Relaxed structures: P63/mmc Ho(10-10) on F-43m ZnS(100)

3 cells of Ho(10-10) on 4 of ZnS(100), with [0001] along [001]; the film is strained by −0.4% and −3.1% in the plane and +1.1% along its normal. The learned potential PET-MAD placed the film on the substrate, for up to three pairs of terminations. DFT then relaxed up to 6 Å on each side of the interface, with the rest of the substrate held and the rest of the film rigid, and the same atoms of each slab alone.

The strained slab of P63/mmc Ho(10-10) alone (Ho24), relaxed in r2SCAN+rVV10:
24
Lattice="3.7975 3.7975 0 -7.595 7.595 0 0 0 24" pbc="T T F"
Ho 1.852 3.822 6.852
Ho -0.68 6.354 6.852
Ho -3.211 8.886 6.852
Ho -1.313 3.19 8.011
Ho -3.845 5.721 8.011
Ho -6.376 8.253 8.011
Ho 0.586 5.088 9.845
Ho -1.946 7.62 9.845
Ho -4.477 10.151 9.845
Ho -0.047 1.924 10.983
Ho -2.579 4.455 10.983
Ho -5.11 6.987 10.983
Ho 1.852 3.823 13.083
Ho -0.68 6.354 13.083
Ho -3.212 8.886 13.083
Ho -1.314 3.19 14.196
Ho -3.845 5.721 14.196
Ho -6.377 8.253 14.196
Ho 0.584 5.091 16.175
Ho -1.948 7.622 16.175
Ho -4.48 10.154 16.175
Ho -0.044 1.926 17.341
Ho -2.576 4.457 17.341
Ho -5.107 6.989 17.341

The interface (Ho24S28Zn28), relaxed in r2SCAN+rVV10:
80
Lattice="3.7975 3.7975 0 -7.595 7.595 0 0 0 43.2" pbc="T T F"
Zn 1.893 1.901 6.79
Zn -1.904 5.698 6.79
S -0.215 1.901 6.99
S -4.012 5.699 6.99
S 0.205 5.699 6.986
S -3.593 9.496 6.986
Zn -0.002 0.001 8.377
Zn -3.799 3.799 8.377
Zn -0.002 3.801 8.377
Zn -3.8 7.598 8.377
S -1.901 3.815 9.729
S 1.896 3.783 9.727
S -5.698 7.613 9.729
S -1.901 7.58 9.727
Zn -1.898 1.899 11.067
Zn 1.899 1.901 11.089
Zn -5.696 5.696 11.067
Zn -1.898 5.698 11.089
S 0 1.899 12.411
S -3.798 5.696 12.411
S 0 5.696 12.411
S -3.798 9.494 12.411
Zn 0 0 13.753
Zn -3.798 3.798 13.753
Zn 0 3.798 13.753
Zn -3.798 7.595 13.753
S -1.899 3.797 15.096
S 1.899 3.797 15.096
S -5.696 7.595 15.096
S -1.899 7.595 15.096
Zn -1.899 1.899 16.439
Zn 1.899 1.899 16.439
Zn -5.696 5.696 16.439
Zn -1.899 5.696 16.439
S 0 1.899 17.781
S -3.798 5.696 17.781
S 0 5.696 17.781
S -3.798 9.494 17.781
Zn -3.737 3.799 19.131
Zn 0.007 3.797 19.127
Zn 3.736 3.798 19.133
Zn -3.805 7.595 19.114
S -5.732 7.646 20.417
S -1.872 7.553 20.402
S -1.846 3.777 20.527
S 1.853 3.813 20.543
Zn -1.906 9.494 21.644
Zn -1.806 5.715 21.83
Zn -1.902 1.903 21.928
Zn 1.811 1.882 21.861
S -3.813 5.691 22.955
S -3.775 9.472 23.002
S -0.028 1.692 23.379
S 0.01 5.941 23.35
Zn -3.775 7.559 24.372
Zn 0.005 3.829 24.461
Ho -4.427 4.579 25.29
Ho -3.305 10.778 25.281
Ho -1.957 1.979 25.59
Ho 1.196 2.571 26.839
Ho -1.335 5.2 26.792
Ho -3.883 7.673 27.12
Ho -3.276 3.315 28.642
Ho 3.142 4.451 28.666
Ho -5.774 5.774 28.824
Ho -0.074 3.886 29.8
Ho -2.56 6.39 29.959
Ho -5.177 8.962 29.969
Ho -1.972 1.982 31.948
Ho -4.504 4.514 31.948
Ho -7.035 7.045 31.948
Ho 1.192 2.615 33.061
Ho -1.34 5.147 33.061
Ho -3.871 7.678 33.061
Ho -0.708 0.719 35.04
Ho -3.24 3.25 35.04
Ho -5.771 5.782 35.04
Ho -0.07 3.883 36.206
Ho -2.602 6.414 36.206
Ho -5.133 8.946 36.206
